Relaxed structures from a DFT study of the As vacancy at the As core of the 90° Shockley partial in GaAs (F-43m)

They can include metastable forms and reference structures, such as a clean host or a free molecule. Learned potentials proposed many of the starting structures, and made any amorphous part.

The defect in the dipole's cell (As287Ga288, net moment 1 μB), relaxed in r2SCAN:
575
Lattice="19.6274 -19.6999 0.0151 21.968 19.6999 -0.0305 0 0 16.0337" pbc="T T T"
As 20.431 -16.826 0.027
Ga 22.722 -16.002 0.021
As 15.686 -13.519 0.024
As 22.619 -13.546 0.013
Ga 18.007 -12.703 0.021
As 10.983 -10.246 0.026
As 17.972 -10.243 0.013
Ga 13.317 -9.408 0.004
Ga 20.291 -9.431 0.008
As 20.324 -6.972 0.005
Ga 29.451 -6.294 -0.003
Ga 22.64 -6.151 -0.001
Ga 8.594 -6.115 0.023
Ga 15.704 -6.133 0.002
As 8.501 -3.66 0.024
As 36.188 -3.736 0.047
Ga 3.806 -2.867 0.025
Ga 18.193 -2.862 -0.002
As 18.544 -0.419 -0.002
As 38.13 -0.418 0.017
Ga 1.106 0.415 0.043
As 21.15 2.875 -0.008
As 35.448 2.871 0.035
Ga 23.483 3.707 -0.008
Ga 37.766 3.723 0.01
Ga 16.644 3.754 -0.004
As 30.623 6.081 0.019
As 16.712 6.191 0.001
As 23.588 6.162 -0.006
Ga 19.004 6.999 -0.006
Ga 25.919 6.971 0.001
Ga 32.952 6.965 0.013
As 19.02 9.447 0.002
As 25.95 9.433 -0.001
Ga 14.422 10.209 0.018
Ga 21.319 10.27 -0.005
Ga 28.277 10.255 0.012
As 21.275 12.724 -0.001
As 28.247 12.72 0
Ga 16.665 13.508 0.011
Ga 23.58 13.545 -0.005
As 23.467 16 -0.007
Ga 18.826 16.827 0.008
Ga 31.731 -3.463 0.131
As 3.446 -0.417 0.091
Ga 7.909 0.395 0.065
Ga 35.791 0.419 0.123
Ga 30.597 3.587 0.114
As 14.389 12.656 0.057
Ga 13.89 0.62 0.269
Ga 11.647 0.608 1.304
Ga 12.178 -6.046 1.948
As 12.241 -3.565 1.855
As 29.075 -0.525 1.916
Ga 24.359 0.418 1.932
As 10.973 2.929 1.896
Ga 8.705 7.005 1.944
As 16.983 -16.811 2.037
Ga 19.286 -15.983 2.032
As 19.173 -13.53 2.022
As 26.047 -13.51 1.99
Ga 14.489 -12.72 2.031
Ga 21.478 -12.715 2.016
As 21.438 -10.259 2.009
As 28.304 -10.261 1.984
As 14.475 -10.243 2.017
Ga 30.614 -9.509 1.996
Ga 9.819 -9.387 2.035
Ga 16.808 -9.42 2.02
Ga 23.739 -9.436 2.007
As 30.593 -7.076 2
As 16.844 -6.954 2.021
As 23.765 -6.983 2.002
As 9.828 -6.895 2.022
Ga 26.068 -6.177 1.999
Ga 19.18 -6.145 2.011
As 5.021 -3.672 2.037
As 19.31 -3.685 2.013
As 26.169 -3.721 1.989
Ga 21.647 -2.852 1.995
Ga 28.465 -2.907 2.02
Ga 14.685 -2.805 1.978
Ga 35.079 -2.823 2.037
As 34.482 -0.451 2
As 21.994 -0.406 1.979
Ga 17.505 0.415 2.026
Ga 39.267 0.432 2.005
As 4.239 2.87 2.01
As 17.721 2.873 1.999
As 24.655 2.868 1.979
Ga 34.185 3.623 2.036
Ga 6.494 3.749 1.966
Ga 20.024 3.704 1.997
Ga 27.033 3.657 1.994
Ga 13.215 3.819 1.966
As 27.102 6.129 1.994
As 34.126 6.11 2.012
As 13.272 6.238 1.996
As 20.13 6.16 1.998
Ga 29.454 6.924 2.036
Ga 15.573 6.989 2.003
Ga 22.439 6.99 1.998
As 15.577 9.428 2.016
As 22.471 9.448 2
As 29.471 9.418 2.011
Ga 17.865 10.255 2.004
Ga 24.788 10.271 2.001
As 17.821 12.705 2.009
As 24.758 12.732 2.002
Ga 20.109 13.536 2.002
Ga 27.078 13.567 2.006
As 19.991 15.988 2.001
Ga 22.275 16.821 1.994
As 21.954 19.276 2.001
Ga 32.865 -6.243 2.082
Ga 7.342 -2.793 2.071
As 15.215 -0.396 2.058
Ga 4.647 0.421 2.078
As 31.821 2.703 2.075
As 32.836 -3.761 2.209
As 7.03 -0.34 2.21
Ga 31.619 0.179 2.411
As 11.757 -0.36 3.635
Ga 27.788 0.352 3.837
Ga 11.191 -2.749 3.916
As 25.435 -0.43 3.94
Ga 35.776 0.407 3.895
Ga 9.861 3.797 3.925
As 9.848 6.23 3.94
As 20.439 -16.823 4.035
Ga 22.731 -15.998 4.032
As 15.69 -13.528 4.029
As 22.619 -13.546 4.02
Ga 18.008 -12.708 4.025
Ga 24.91 -12.727 4.009
As 10.984 -10.255 4.033
As 17.976 -10.25 4.018
As 24.863 -10.28 4.007
Ga 27.157 -9.484 3.994
Ga 13.307 -9.38 4.012
Ga 20.293 -9.435 4.014
As 27.151 -7.051 4.001
As 20.328 -6.978 4.009
As 13.324 -6.892 3.988
Ga 29.455 -6.331 4.009
Ga 22.639 -6.15 4.003
Ga 15.681 -6.103 4.022
Ga 8.672 -6 4.032
As 29.444 -3.92 3.999
As 22.764 -3.695 3.995
As 36.207 -3.728 4.019
As 15.779 -3.637 4.029
As 8.697 -3.493 4.038
Ga 3.779 -2.878 4.029
Ga 25.078 -2.871 3.986
Ga 18.161 -2.843 4.013
As 3.44 -0.423 4.03
As 38.138 -0.412 3.988
Ga 1.121 0.421 4.016
Ga 14.057 0.397 4.045
Ga 20.879 0.424 4.011
As 28.194 2.796 3.996
As 14.289 2.871 3.953
As 21.162 2.876 3.994
As 35.443 2.862 4.02
As 7.577 2.995 3.994
Ga 16.583 3.687 3.996
Ga 23.497 3.703 3.983
Ga 37.759 3.715 4.005
As 30.624 6.048 4.048
As 16.683 6.143 4.003
As 23.602 6.165 3.993
Ga 12.138 7.015 3.997
Ga 18.981 6.97 4
Ga 25.934 6.983 3.993
Ga 32.947 6.952 4.016
As 12.127 9.445 4.001
As 19.007 9.424 4.002
As 25.972 9.454 3.998
Ga 14.427 10.221 4.015
Ga 21.306 10.256 4.003
Ga 28.306 10.294 4.006
As 14.406 12.661 4.045
As 21.264 12.712 4.004
As 28.306 12.78 4.002
Ga 16.676 13.523 4.01
Ga 23.568 13.535 4.002
As 23.448 15.989 4
Ga 18.839 16.835 4.001
As 18.53 -0.401 4.068
Ga 30.626 3.53 4.073
Ga 31.631 -2.999 4.25
Ga 8.069 0.605 4.296
As 31.175 -0.62 4.781
Ga 10.309 0.596 5.331
As 28.852 -0.61 5.807
As 10.944 2.92 5.906
As 16.968 -16.816 6.043
Ga 19.276 -15.992 6.04
As 19.166 -13.536 6.032
As 26.045 -13.508 6.027
Ga 14.513 -12.694 6.028
Ga 21.473 -12.722 6.027
As 21.431 -10.266 6.02
As 28.308 -10.265 5.997
As 14.487 -10.227 6.013
Ga 30.608 -9.486 6.022
Ga 9.818 -9.39 6.033
Ga 16.818 -9.418 6.02
Ga 23.731 -9.445 6.009
As 30.603 -7.057 6.027
As 16.853 -6.959 6.011
As 23.75 -6.996 6.009
As 9.826 -6.899 6.034
Ga 26.052 -6.203 6.005
Ga 19.186 -6.147 6.011
Ga 12.173 -6.048 6.012
As 26.118 -3.759 6.003
As 4.994 -3.702 6.024
As 19.316 -3.692 6.003
As 12.227 -3.561 6.009
Ga 28.409 -3.004 5.978
Ga 21.651 -2.859 5.997
Ga 35.087 -2.908 6.027
Ga 7.301 -2.812 6.021
As 22.007 -0.415 5.995
As 34.84 -0.448 5.968
Ga 24.335 0.432 5.952
Ga 39.284 0.43 5.984
As 4.234 2.874 6.024
As 17.701 2.869 6.004
As 24.639 2.878 5.988
Ga 13.235 3.711 5.967
Ga 20.018 3.692 5.995
Ga 27.002 3.681 5.968
Ga 34.253 3.691 6.041
Ga 6.499 3.75 6.024
As 27.089 6.146 5.996
As 13.259 6.161 5.984
As 20.125 6.153 6.002
As 34.162 6.156 6.019
Ga 29.437 6.949 6.018
Ga 8.709 6.996 5.961
Ga 15.553 6.968 6.004
Ga 22.437 6.978 5.997
As 15.568 9.415 6.016
As 22.467 9.437 6.004
As 29.463 9.434 6.013
Ga 17.862 10.237 6.004
Ga 24.784 10.256 6.002
As 17.825 12.686 6.003
As 24.747 12.716 6.004
Ga 20.11 13.535 6.009
Ga 27.064 13.544 6
As 19.997 15.99 6.004
Ga 22.282 16.826 6.007
As 21.996 19.288 6.004
Ga 32.894 -6.278 6.075
As 32.878 -3.85 6.137
Ga 14.64 -2.777 6.056
As 6.746 -0.403 6.103
Ga 4.465 0.41 6.07
Ga 17.33 0.423 6.065
As 31.934 2.802 6.131
As 14.937 -0.328 6.195
Ga 32.592 0.418 6.448
As 10.197 -0.388 7.643
Ga 10.812 -2.774 7.917
As 25.459 -0.421 7.935
Ga 27.828 0.42 7.862
Ga 9.875 3.764 7.926
As 20.435 -16.825 8.047
Ga 22.725 -15.999 8.039
As 15.683 -13.526 8.038
As 22.625 -13.541 8.03
Ga 18.004 -12.707 8.037
Ga 24.907 -12.684 8.018
As 10.981 -10.25 8.042
As 17.969 -10.247 8.03
As 24.876 -10.24 8.014
Ga 13.314 -9.411 8.019
Ga 20.288 -9.433 8.024
Ga 27.179 -9.445 7.999
As 20.318 -6.975 8.021
As 27.195 -6.997 8.006
As 13.353 -6.938 7.994
Ga 22.633 -6.153 8.013
Ga 29.497 -6.209 8.02
Ga 8.593 -6.114 8.038
Ga 15.702 -6.135 8.018
As 29.555 -3.755 8.005
As 36.223 -3.784 8.014
As 8.499 -3.659 8.041
As 15.831 -3.679 8.011
As 22.749 -3.693 8.01
Ga 3.805 -2.87 8.045
Ga 18.189 -2.863 8.011
Ga 25.064 -2.864 7.995
As 18.545 -0.419 8.008
As 38.234 -0.431 8.013
Ga 20.869 0.426 7.983
Ga 35.935 0.389 7.952
As 35.452 2.83 8.04
As 7.631 2.875 8.004
As 21.15 2.876 8.002
As 28.181 2.853 7.969
As 14.365 3 8.003
Ga 23.483 3.705 7.991
Ga 37.761 3.716 8.026
Ga 16.645 3.755 8.008
As 30.605 6.101 8.031
As 9.842 6.198 7.959
As 16.711 6.193 8.01
As 23.587 6.161 8.004
Ga 12.139 6.972 7.986
Ga 19.005 6.999 8.008
Ga 25.919 6.97 8.003
Ga 32.942 6.96 8.016
As 12.133 9.403 7.993
As 19.018 9.448 8.014
As 25.948 9.433 8.01
Ga 14.428 10.2 8.027
Ga 21.318 10.267 8.01
Ga 28.275 10.255 8.017
As 21.274 12.722 8.014
As 28.245 12.721 8.012
Ga 16.683 13.475 8.01
Ga 23.579 13.542 8.012
As 23.465 15.997 8.013
Ga 18.848 16.805 8.016
As 3.45 -0.419 8.117
Ga 1.113 0.416 8.073
Ga 7.905 0.394 8.084
Ga 30.588 3.614 8.059
As 14.404 12.637 8.06
Ga 31.863 -3.018 8.187
Ga 13.894 0.618 8.284
As 32.439 -0.641 8.708
Ga 11.649 0.605 9.32
As 34.703 -0.603 9.829
As 12.242 -3.565 9.871
As 28.733 -0.472 9.919
Ga 24.304 0.431 9.944
As 10.975 2.927 9.911
As 19.171 -13.533 10.038
As 26.045 -13.513 10.007
Ga 14.474 -12.741 10.041
Ga 21.477 -12.717 10.032
As 14.465 -10.258 10.032
As 21.437 -10.261 10.025
As 28.302 -10.269 9.998
Ga 30.611 -9.525 10.006
Ga 9.818 -9.384 10.047
Ga 16.8 -9.43 10.035
Ga 23.737 -9.437 10.02
As 30.599 -7.098 10.006
As 16.836 -6.962 10.037
As 23.76 -6.984 10.015
As 9.828 -6.893 10.037
Ga 19.171 -6.15 10.026
Ga 26.063 -6.179 10.003
Ga 12.178 -6.046 9.963
As 19.297 -3.689 10.03
As 26.15 -3.722 9.996
Ga 35.108 -3.018 10.033
Ga 21.63 -2.855 10.01
Ga 28.449 -2.933 9.987
Ga 14.686 -2.804 9.995
As 21.958 -0.407 10
Ga 17.512 0.416 10.042
Ga 39.263 0.433 10.035
As 4.239 2.868 10.028
As 17.723 2.875 10.014
As 24.635 2.875 9.995
Ga 34.158 3.575 10.029
Ga 6.494 3.746 9.983
Ga 20.027 3.703 10.013
Ga 27.005 3.676 9.993
Ga 13.217 3.815 9.982
As 27.089 6.143 10.009
As 34.102 6.076 10.017
As 13.274 6.233 10.011
As 20.13 6.161 10.015
Ga 8.703 7 9.959
Ga 15.577 6.981 10.018
Ga 22.44 6.987 10.013
Ga 29.435 6.951 10.036
As 15.582 9.417 10.028
As 22.47 9.446 10.018
As 29.464 9.435 10.025
Ga 17.868 10.247 10.024
Ga 24.788 10.267 10.017
As 17.824 12.696 10.028
As 24.756 12.729 10.02
Ga 20.112 13.527 10.023
Ga 27.077 13.564 10.023
As 19.994 15.98 10.023
Ga 22.277 16.816 10.019
As 21.95 19.273 10.036
As 16.985 -16.814 10.052
Ga 19.291 -15.985 10.051
Ga 32.884 -6.325 10.102
As 5.02 -3.675 10.056
Ga 7.341 -2.795 10.089
As 15.22 -0.395 10.074
Ga 4.645 0.419 10.103
As 31.698 2.771 10.119
As 32.865 -3.897 10.197
As 7.029 -0.342 10.23
Ga 30.98 0.401 10.337
As 11.761 -0.36 11.652
Ga 11.193 -2.748 11.933
Ga 27.637 0.406 11.898
Ga 9.861 3.791 11.941
Ga 22.732 -16 12.05
As 15.677 -13.539 12.042
As 22.617 -13.549 12.036
Ga 18.002 -12.717 12.04
Ga 24.908 -12.731 12.025
As 10.982 -10.254 12.046
As 17.969 -10.258 12.034
As 24.858 -10.285 12.021
Ga 27.152 -9.494 12.006
Ga 13.306 -9.381 12.027
Ga 20.288 -9.441 12.028
As 27.141 -7.061 12.007
As 20.321 -6.983 12.024
As 13.323 -6.893 12.004
Ga 29.449 -6.364 12.003
Ga 22.631 -6.155 12.016
Ga 15.68 -6.104 12.04
Ga 8.672 -6 12.049
As 29.432 -3.948 11.969
As 22.746 -3.699 12.009
As 15.777 -3.638 12.048
Ga 3.778 -2.881 12.05
Ga 25.055 -2.876 11.993
Ga 18.159 -2.844 12.033
As 25.339 -0.423 11.979
As 38.063 -0.429 11.99
Ga 1.11 0.418 12.049
Ga 20.874 0.425 12.043
Ga 35.684 0.414 11.979
As 28.14 2.83 12.023
As 14.291 2.871 11.971
As 21.16 2.877 12.017
As 35.42 2.862 12.028
As 7.577 2.991 12.011
Ga 16.586 3.686 12.014
Ga 23.493 3.705 12.009
Ga 37.764 3.704 12.015
As 16.684 6.142 12.023
As 9.847 6.223 11.955
As 23.6 6.166 12.015
Ga 12.138 7.004 12.013
Ga 18.982 6.969 12.02
Ga 25.932 6.984 12.017
Ga 32.945 6.954 12.024
As 12.127 9.43 12.013
As 19.005 9.425 12.027
As 25.971 9.455 12.02
Ga 14.437 10.177 12.042
Ga 21.306 10.254 12.024
Ga 28.303 10.297 12.027
As 21.263 12.71 12.029
As 28.306 12.782 12.021
Ga 16.683 13.489 12.043
Ga 23.567 13.532 12.023
As 23.446 15.986 12.024
Ga 18.84 16.818 12.025
As 20.44 -16.825 12.054
As 36.216 -3.757 12.068
As 8.699 -3.493 12.054
As 3.432 -0.426 12.055
As 18.526 -0.401 12.092
Ga 14.061 0.397 12.062
Ga 30.543 3.637 12.089
As 30.596 6.114 12.07
As 14.423 12.607 12.065
Ga 31.647 -3.104 12.163
Ga 8.072 0.602 12.313
As 31.09 -0.703 12.609
Ga 10.312 0.595 13.347
As 28.854 -0.619 13.758
Ga 28.396 -3.028 13.93
Ga 32.587 0.569 13.937
As 10.945 2.919 13.924
As 19.161 -13.54 14.048
As 26.042 -13.513 14.043
Ga 14.519 -12.691 14.047
Ga 21.469 -12.726 14.042
As 21.427 -10.269 14.036
As 28.301 -10.275 14.01
As 14.487 -10.225 14.029
Ga 30.605 -9.508 14.032
Ga 16.819 -9.417 14.037
Ga 23.727 -9.449 14.023
As 30.589 -7.077 14.032
As 16.854 -6.958 14.028
As 23.743 -6.998 14.022
Ga 26.045 -6.209 14.008
Ga 19.187 -6.147 14.029
Ga 12.174 -6.048 14.028
As 26.103 -3.76 14.005
As 4.997 -3.703 14.043
As 19.317 -3.692 14.023
As 12.228 -3.561 14.026
Ga 21.653 -2.86 14.022
Ga 7.304 -2.813 14.038
As 22.004 -0.414 14.034
Ga 24.33 0.435 14.02
Ga 39.205 0.424 14.023
As 4.234 2.872 14.041
As 17.701 2.869 14.025
As 24.631 2.881 14.022
Ga 6.5 3.747 14.04
Ga 13.235 3.71 13.985
Ga 20.018 3.692 14.018
Ga 26.99 3.686 14.02
As 27.085 6.15 14.03
As 13.259 6.161 14.004
As 20.125 6.153 14.023
As 34.16 6.173 14.033
Ga 8.708 6.987 13.975
Ga 15.555 6.96 14.029
Ga 22.437 6.978 14.019
As 15.571 9.405 14.05
As 22.468 9.436 14.025
As 29.461 9.443 14.04
Ga 17.861 10.239 14.033
Ga 24.785 10.256 14.024
As 17.821 12.692 14.047
As 24.749 12.715 14.024
Ga 20.106 13.538 14.033
Ga 27.066 13.543 14.02
As 19.988 15.997 14.037
Ga 22.275 16.83 14.028
As 21.944 19.287 14.021
As 16.96 -16.817 14.059
Ga 19.275 -15.996 14.054
Ga 9.819 -9.39 14.051
As 9.827 -6.899 14.05
Ga 32.891 -6.339 14.075
As 32.859 -3.88 14.105
Ga 35.073 -2.939 14.069
Ga 14.64 -2.777 14.074
As 34.762 -0.463 14.092
As 6.75 -0.404 14.119
Ga 4.469 0.409 14.085
Ga 17.329 0.423 14.088
As 31.907 2.883 14.11
Ga 34.269 3.718 14.066
Ga 29.428 6.964 14.063
As 14.935 -0.327 14.215
As 10.199 -0.389 15.658
Ga 10.813 -2.775 15.934
Ga 9.875 3.766 15.943
Ga 24.9 -12.694 16.035
As 24.862 -10.253 16.031
Ga 27.164 -9.474 16.015
As 27.151 -7.031 16.02
As 13.355 -6.936 16.011
As 29.411 -3.832 16.007
As 15.833 -3.678 16.029
As 22.767 -3.691 16.028
Ga 25.087 -2.862 16.021
As 25.55 -0.429 15.957
Ga 20.867 0.425 16.016
Ga 27.972 0.368 15.983
As 28.205 2.823 15.998
As 7.632 2.875 16.021
As 14.364 3.001 16.022
As 9.841 6.2 15.976
Ga 12.139 6.976 16.005
As 12.129 9.409 16.014
